Relaxed point defects in MoNiPd (Pmmn)

Each is one defect in a periodic cell, named by the atoms that it adds and removes. Nearby atoms may have rearranged, and its site needn't be the most stable one. Unless it was free, the lattice is the bulk crystal's, which may come from another functional.

One Ni vacancy (Mo16Ni15Pd16), relaxed in r2SCAN:
47
Lattice="-5.3794 0 -7.525 -5.3794 0 7.525 5.3794 7.9782 0" pbc="T T T"
Ni -1.989 4.656 -6.657
Pd -6.048 0.656 -4.755
Pd -3.366 0.656 -4.755
Pd -3.372 3.367 -4.827
Mo -0.6 5.987 -4.819
Pd -4.707 4.63 -2.787
Pd -2.017 4.633 -2.754
Mo -7.394 1.998 -2.707
Mo -4.707 1.995 -2.703
Mo -2.02 1.998 -2.707
Pd 0.672 4.625 -2.724
Pd -2.009 7.308 -2.747
Pd 0.672 7.32 -2.73
Ni -8.737 0.661 -0.895
Ni -6.06 0.676 -0.888
Ni -3.354 0.676 -0.888
Ni -0.677 0.661 -0.895
Ni -6.045 3.323 -0.892
Ni -3.369 3.323 -0.892
Ni -0.669 3.327 -0.856
Mo -6.011 5.986 -0.819
Mo -3.403 5.986 -0.819
Mo -0.607 5.947 -0.729
Mo 1.951 5.947 -0.729
Mo -7.402 1.992 0.806
Mo -4.707 2.015 0.803
Mo -2.012 1.992 0.806
Mo 0.672 1.974 0.786
Ni -4.707 4.642 0.878
Ni -2.045 4.656 0.868
Ni -2.037 7.3 0.883
Ni 3.382 7.3 0.883
Ni -4.707 7.368 0.873
Ni 0.672 7.413 0.861
Mo -0.57 5.977 2.626
Mo 1.915 5.977 2.626
Pd -0.662 3.367 2.698
Mo -3.434 5.987 2.706
Pd -6.058 0.651 2.76
Pd -3.356 0.651 2.76
Pd -6.052 3.345 2.76
Pd -3.362 3.345 2.76
Mo -4.707 1.992 4.84
Pd -2.017 4.633 4.77
Pd -2.025 7.308 4.778
Pd 0.672 7.329 4.755
Ni -3.365 3.327 6.669
